Relaxed surfaces of Ti4CO5 (C2/m)

Miller indices refer to the conventional cell with roughly a = 12.7 Å, b = 3.0 Å, c = 6.0 Å, beta = 104.5°. A slab's termination, or an adsorbate's site, needn't be the most stable one. Unless it was free, the lattice is the bulk crystal's, which may come from another functional.

A (001) slab (4 C, 20 O and 16 Ti atoms), relaxed in r2SCAN:
40
Lattice="5.971 0 0 1.4927 6.3237 0 0 0 26.1843" pbc="T T F"
O 5.976 0.776 7.554
O 1.503 3.116 8.404
O 4.48 3.107 8.403
Ti 1.34 1.096 8.773
Ti 4.634 1.098 8.77
Ti 2.989 3.497 9.466
O 3.009 5.534 9.467
O 5.949 5.555 9.46
Ti 5.979 3.526 9.592
C 2.988 1.537 10.188
C 5.974 1.551 10.239
O 4.458 3.868 10.947
Ti 1.494 5.899 10.881
Ti 4.476 5.892 10.914
O 1.518 3.858 10.96
Ti 1.481 1.999 11.669
Ti 4.504 1.994 11.67
O 3.003 6.304 12.014
O 5.949 6.294 12.012
O 2.987 2.326 13.086
O 5.969 2.328 13.098
O 1.475 4.675 14.171
O 4.5 4.684 14.173
Ti 1.504 2.656 14.515
Ti 4.453 2.661 14.514
O 1.468 0.797 15.224
O 4.499 0.787 15.237
Ti 2.984 5.08 15.304
Ti 5.973 5.086 15.27
C 2.982 3.104 15.946
C 5.968 3.118 15.996
Ti 2.977 1.129 16.593
Ti 5.967 1.158 16.718
O 1.47 5.445 16.717
O 4.5 5.424 16.724
Ti 1.645 3.559 17.411
Ti 4.322 3.557 17.414
O 1.482 1.539 17.78
O 4.477 1.548 17.781
O 2.98 3.879 18.63

A (001) slab with H added as an adsorbate (8 C, 1 H, 40 O and 32 Ti atoms), relaxed in r2SCAN with the first 42 atoms held:
81
Lattice="-4.4782 6.3237 0 -7.4637 -6.3237 0 0 0 26.1843" pbc="T T F"
O -7.459 -5.548 6.304
O -5.966 0.776 6.304
O -8.955 -3.217 7.153
O -5.961 -3.207 7.154
O -7.462 3.107 7.153
O -4.468 3.116 7.154
Ti -10.602 1.096 7.523
Ti -7.308 1.098 7.52
Ti -4.631 1.096 7.523
Ti -1.337 1.098 7.52
Ti -4.475 -2.827 8.216
O -10.426 -0.79 8.217
O -7.486 -0.769 8.21
O -4.455 -0.79 8.217
O -1.515 -0.769 8.21
Ti -2.982 3.497 8.216
Ti -7.456 -2.798 8.342
Ti -5.963 3.526 8.342
C -8.954 1.537 8.938
C -2.983 1.537 8.938
C -7.46 -4.773 8.989
C -5.968 1.551 8.989
Ti -5.97 -0.425 9.631
Ti -4.477 5.899 9.631
O -8.977 -2.456 9.697
O -5.946 -2.466 9.71
O -3.006 -2.456 9.697
Ti -8.958 -0.431 9.664
Ti -2.987 -0.431 9.664
O -4.453 3.858 9.71
Ti -5.982 -4.325 10.419
Ti -7.438 1.994 10.42
Ti -4.49 1.999 10.419
Ti -1.467 1.994 10.42
O -10.432 -0.02 10.764
O -7.486 -0.029 10.762
O -4.461 -0.02 10.764
O -1.515 -0.029 10.762
O -7.466 -3.995 11.848
O -8.955 2.326 11.836
O -5.973 2.328 11.848
O -2.984 2.326 11.836
O -8.942 -1.652 12.931
O -5.988 -1.666 12.929
O -2.969 -1.637 12.904
O -4.49 4.685 12.905
Ti -8.955 -3.67 13.265
Ti -5.989 -3.676 13.264
Ti -7.515 2.661 13.25
Ti -4.439 2.657 13.251
Ti -7.467 -1.236 14.039
Ti -1.493 -1.245 13.991
O -10.463 0.805 13.986
O -7.447 0.779 13.97
O -4.497 0.79 13.964
O -1.485 0.8 13.989
Ti -10.452 -1.252 14.058
Ti -4.48 -1.254 14.052
C -4.47 -3.217 14.703
C -5.973 3.114 14.693
C -3.001 3.108 14.705
C -7.468 -3.208 14.758
O -2.967 -0.904 15.446
Ti -8.949 1.141 15.361
Ti -3.004 1.142 15.358
Ti -5.97 1.159 15.411
O -4.501 5.441 15.445
Ti -7.469 -5.17 15.487
O -8.939 -0.896 15.474
O -5.992 -0.881 15.461
Ti -9.134 -2.77 16.156
Ti -5.798 -2.768 16.15
Ti -7.53 3.595 16.253
Ti -4.412 3.59 16.25
O -5.978 -4.785 16.537
O -4.5 1.54 16.509
O -1.497 1.544 16.538
O -7.45 1.552 16.507
H -5.971 3.854 17.267
O -4.464 -2.437 17.373
O -3.007 3.884 17.378

A (001) slab with H added as an adsorbate (8 C, 1 H, 40 O and 32 Ti atoms), relaxed in r2SCAN with the first 42 atoms held:
81
Lattice="-4.4782 6.3237 0 -7.4637 -6.3237 0 0 0 26.1843" pbc="T T F"
O -7.459 -5.548 6.304
O -5.966 0.776 6.304
O -8.955 -3.217 7.153
O -5.961 -3.207 7.154
O -7.462 3.107 7.153
O -4.468 3.116 7.154
Ti -10.602 1.096 7.523
Ti -7.308 1.098 7.52
Ti -4.631 1.096 7.523
Ti -1.337 1.098 7.52
Ti -4.475 -2.827 8.216
O -10.426 -0.79 8.217
O -7.486 -0.769 8.21
O -4.455 -0.79 8.217
O -1.515 -0.769 8.21
Ti -2.982 3.497 8.216
Ti -7.456 -2.798 8.342
Ti -5.963 3.526 8.342
C -8.954 1.537 8.938
C -2.983 1.537 8.938
C -7.46 -4.773 8.989
C -5.968 1.551 8.989
Ti -5.97 -0.425 9.631
Ti -4.477 5.899 9.631
O -8.977 -2.456 9.697
O -5.946 -2.466 9.71
O -3.006 -2.456 9.697
Ti -8.958 -0.431 9.664
Ti -2.987 -0.431 9.664
O -4.453 3.858 9.71
Ti -5.982 -4.325 10.419
Ti -7.438 1.994 10.42
Ti -4.49 1.999 10.419
Ti -1.467 1.994 10.42
O -10.432 -0.02 10.764
O -7.486 -0.029 10.762
O -4.461 -0.02 10.764
O -1.515 -0.029 10.762
O -7.466 -3.995 11.848
O -8.955 2.326 11.836
O -5.973 2.328 11.848
O -2.984 2.326 11.836
O -8.938 -1.628 12.916
O -6.007 -1.636 12.911
O -2.956 -1.627 12.915
O -4.497 4.67 12.93
Ti -8.98 -3.659 13.266
Ti -5.952 -3.656 13.279
Ti -7.509 2.676 13.277
Ti -4.496 2.652 13.26
Ti -7.466 -1.215 13.994
Ti -1.511 -1.213 14.007
O -10.49 0.783 13.979
O -7.435 0.776 13.987
O -4.501 0.811 13.987
O -1.47 0.782 13.982
Ti -4.489 -1.271 14.084
Ti -10.453 -1.237 14.051
C -7.465 -3.208 14.737
C -4.487 -3.221 14.685
C -5.982 3.118 14.741
C -2.989 3.104 14.691
Ti -2.999 1.124 15.333
Ti -8.966 1.168 15.333
Ti -7.461 -5.192 15.476
O -8.941 -0.913 15.465
O -5.999 -0.871 15.502
O -2.965 -0.89 15.504
Ti -5.979 1.137 15.471
O -4.514 5.443 15.484
Ti -5.875 -2.799 16.077
Ti -7.57 3.523 16.075
Ti -9.108 -2.762 16.158
Ti -4.322 3.551 16.155
O -4.496 1.526 16.54
O -1.5 1.556 16.524
O -6 -4.775 16.559
O -7.453 1.559 16.558
O -2.99 3.869 17.38
O -4.485 -2.343 17.491
H -4.482 -1.452 17.856
